Relaxed surfaces of K4SnSe4 (P-421c)

Miller indices refer to the conventional cell with roughly a = 8.9 Å, c = 8.1 Å. A slab's termination, or an adsorbate's site, needn't be the most stable one. Unless it was free, the lattice is the bulk crystal's, which may come from another functional.

A (110) slab (16 K, 16 Se and 4 Sn atoms), relaxed in r2SCAN+rVV10:
36
Lattice="7.9705 0 0 0 12.3945 0 0 0 26.5164" pbc="T T F"
K 7.486 1.81 7.906
K 3.501 4.387 7.906
Se 1.65 6.916 8.357
Se 5.636 11.676 8.357
K 4.404 8.694 8.819
K 0.419 9.897 8.819
Se 2.426 1.727 9.306
Se 6.411 4.47 9.306
Sn 0.065 6.216 10.211
Sn 4.05 12.375 10.211
Se 6.695 8.214 11.024
Se 2.709 10.377 11.024
K 0.122 2.422 11.513
K 4.108 3.775 11.513
Se 5.317 0.899 12.214
Se 1.332 5.298 12.214
K 3.729 7.508 12.443
K 7.714 11.084 12.443
K 7.714 7.508 14.074
K 3.729 11.084 14.074
Se 1.332 0.899 14.302
Se 5.317 5.298 14.302
K 4.108 2.422 15.003
K 0.122 3.775 15.003
Se 2.709 8.214 15.493
Se 6.695 10.377 15.493
Sn 4.05 6.216 16.305
Sn 0.065 12.375 16.305
Se 6.411 1.727 17.211
Se 2.426 4.47 17.211
K 0.419 8.694 17.697
K 4.404 9.897 17.697
Se 5.636 6.916 18.16
Se 1.65 11.676 18.16
K 3.501 1.81 18.611
K 7.486 4.387 18.611

A (101) slab (16 K, 16 Se and 4 Sn atoms), relaxed in r2SCAN+rVV10 with the first 12 atoms held:
36
Lattice="8.7642 0 0 0 11.8465 0 0 0 26.7672" pbc="T T F"
K 8.045 3.344 11.413
K 5.101 9.615 11.794
Se 1.969 11.073 12.011
K 1.736 7.842 12.709
Se 5.185 4.287 12.796
K 2.646 2.265 13.091
K 7.028 6.778 13.677
Se 0.803 4.756 13.972
K 6.118 1.202 14.058
Se 6.351 9.817 14.756
K 0.719 11.276 14.973
K 3.663 5.699 15.355
Se 0.842 10.692 8.026
K 8.227 1.763 8.147
K 6.106 7.679 8.289
Se 6.408 4.484 8.795
K 0.924 6.23 8.996
K 3.521 0.415 9.343
Se 2.358 3.379 9.846
Se 3.671 7.201 10.218
Sn 4.435 4.789 10.407
Sn 0.045 10.559 10.404
Se 6.849 0.344 10.752
Se 7.914 8.215 10.868
Se 3.532 0.828 15.899
Se 2.467 8.7 16.015
Sn 0.053 4.254 16.36
Sn 4.428 10.331 16.364
Se 8.053 1.842 16.55
Se 6.74 5.665 16.922
K 7.903 8.629 17.424
K 5.306 2.813 17.772
Se 2.026 4.559 17.972
K 1.724 1.365 18.479
K 3.845 7.28 18.621
Se 5.225 10.198 18.741

A (112) slab (32 K, 32 Se and 8 Sn atoms), relaxed in r2SCAN+rVV10 with the first 32 atoms held:
72
Lattice="12.3945 0 0 0 14.7361 0 0 0 30.135" pbc="T T F"
Se 0.825 3.42 12.299
Se 11.57 10.788 12.299
Se 8.157 5.016 12.683
Se 4.237 12.384 12.683
K 2.38 0.384 12.893
K 10.015 7.752 12.893
Sn 6.197 6.467 13.414
Sn 6.197 13.835 13.414
Se 5.372 1.504 13.531
Se 7.022 8.872 13.531
K 2.38 5.46 14.368
K 10.015 12.828 14.368
K 11.032 4.326 14.484
K 1.363 11.694 14.484
Se 10.435 1.191 15.142
Se 1.96 8.559 15.142
K 7.56 3.116 15.262
K 4.835 10.484 15.262
Se 5.372 5.575 15.651
Se 7.022 12.943 15.651
Se 10.435 7.171 16.035
Se 1.96 14.539 16.035
K 3.818 2.54 16.245
K 8.577 9.908 16.245
Sn 0 1.254 16.766
Sn 0 8.622 16.766
Se 0.825 3.66 16.883
Se 11.57 11.028 16.883
K 8.577 0.247 17.72
K 3.818 7.615 17.72
K 7.56 6.481 17.836
K 4.835 13.849 17.836
K 11.322 0.042 7.984
K 1.073 7.41 7.984
Se 1.614 4.143 8.254
Se 10.78 11.511 8.254
Se 10.203 2.788 9.439
Se 2.192 10.156 9.439
K 8.65 5.578 9.561
K 3.745 12.946 9.561
Sn 12.262 4.205 10.042
Sn 0.132 11.573 10.042
Se 11.481 6.625 10.305
Se 0.913 13.993 10.305
K 3.567 3.521 10.718
K 8.828 10.889 10.718
K 7.604 2.156 11.317
K 4.791 9.524 11.317
Se 4.324 6.421 11.71
Se 8.07 13.789 11.71
K 11.07 0.892 11.935
K 1.325 8.26 11.935
Se 8.202 3.428 18.603
K 11.012 5.273 18.564
Se 4.192 10.797 18.603
K 1.382 12.641 18.564
Se 11.624 0.334 19.03
Se 0.771 7.702 19.03
Se 4.408 1.914 19.413
Se 7.987 9.282 19.413
K 2.334 4.325 19.665
K 10.06 11.693 19.665
Se 5.112 5.908 20.103
Se 7.283 13.276 20.103
Sn 6.173 3.576 20.184
Sn 6.221 10.944 20.184
K 9.3 1.483 21.021
K 3.094 8.851 21.021
K 5.364 0.221 22.048
K 7.031 7.589 22.048
Se 6.951 3.058 22.507
Se 5.443 10.426 22.507

A (111) slab (24 K, 24 Se and 6 Sn atoms), relaxed in r2SCAN+rVV10 with the first 28 atoms held:
54
Lattice="11.8465 0 0 5.3627 10.5633 0 0 0 31.7076" pbc="T T F"
K 2.018 2.838 12.146
Se 13.943 6.259 12.672
K 5.026 7.565 12.971
K 9.524 10.325 13.265
K 10.431 0.73 13.457
Se 10.009 7.111 13.495
Se 12.755 10.129 13.975
Se 6.136 4.734 14.143
Sn 12.407 7.616 14.183
K 9.367 4.151 14.592
Se 12.453 2.672 15.119
K 3.097 4.693 15.417
K 7.595 7.454 15.711
K 5.934 2.043 15.903
Se 4.948 9.341 15.941
Se 8.882 10.424 16.421
Sn 1.121 0.688 16.629
Se 12.922 6.964 16.589
K 13.865 10.109 17.038
Se 8.58 2.967 17.565
K 11.51 4.273 17.863
K 4.161 7.034 18.158
K 10.431 8.002 18.349
Se 4.646 3.82 18.387
Se 7.393 6.837 18.867
Se 0.773 1.442 19.035
Sn 7.044 4.324 19.075
K 4.005 0.859 19.485
Se 7.687 9.983 7.907
K 3.641 2.295 8.246
K 9.438 2.672 8.449
Se 15.412 10.142 8.927
Se 12.501 2.953 9.227
Sn 0.575 0.357 9.422
K 15.265 7.013 9.559
Se 6.229 5.682 10.019
K 8.293 8.052 10.359
K 7.555 0.136 10.877
Se 4.958 2.002 11.149
K 11.209 5.172 11.233
Se 8.894 3 11.616
Sn 6.513 3.9 11.76
Se 6.508 10.26 11.84
Se 12.217 10.195 19.812
K 9.55 1.364 20.261
Se 12.473 5.913 20.347
K 6.27 9.218 20.653
K 3.739 5.209 21.334
Sn 12.795 8.21 21.33
Se 7.296 3.747 21.538
Se 15.3 8.526 21.616
K 9.6 6.025 21.89
K 6.793 0.864 22.886
Se 11.218 8.466 23.274
